Relaxed surfaces of Sc5Si2Bi2 (Cmce)

Miller indices refer to the conventional cell with roughly a = 14.4 Å, b = 7.3 Å, c = 7.4 Å. A slab's termination, or an adsorbate's site, needn't be the most stable one. Unless it was free, the lattice is the bulk crystal's, which may come from another functional.

A (100) slab (8 Bi, 20 Sc and 8 Si atoms), relaxed in r2SCAN+rVV10:
36
Lattice="7.4088 0 0 0 7.4221 0 0 0 28.1091" pbc="T T F"
Bi 3.704 0 7.38
Bi 0 3.711 7.38
Sc 6.119 1.295 8.701
Sc 2.414 2.416 8.701
Sc 4.994 5.006 8.701
Sc 1.29 6.127 8.701
Si 0.941 0.936 10.437
Si 4.645 2.775 10.437
Si 2.764 4.647 10.437
Si 6.468 6.486 10.437
Sc 3.704 0 10.472
Sc 0 3.711 10.472
Sc 6.177 1.245 12.18
Sc 2.473 2.466 12.18
Sc 4.936 4.956 12.18
Sc 1.232 6.177 12.18
Bi 3.704 0 13.457
Bi 0 3.711 13.457
Bi 0 0 14.652
Bi 3.704 3.711 14.652
Sc 2.473 1.245 15.929
Sc 6.177 2.466 15.929
Sc 1.232 4.956 15.929
Sc 4.936 6.177 15.929
Sc 0 0 17.637
Sc 3.704 3.711 17.637
Si 4.645 0.936 17.672
Si 0.941 2.775 17.672
Si 6.468 4.647 17.672
Si 2.764 6.486 17.672
Sc 2.414 1.295 19.408
Sc 6.119 2.416 19.408
Sc 1.29 5.006 19.408
Sc 4.994 6.127 19.408
Bi 0 0 20.73
Bi 3.704 3.711 20.73
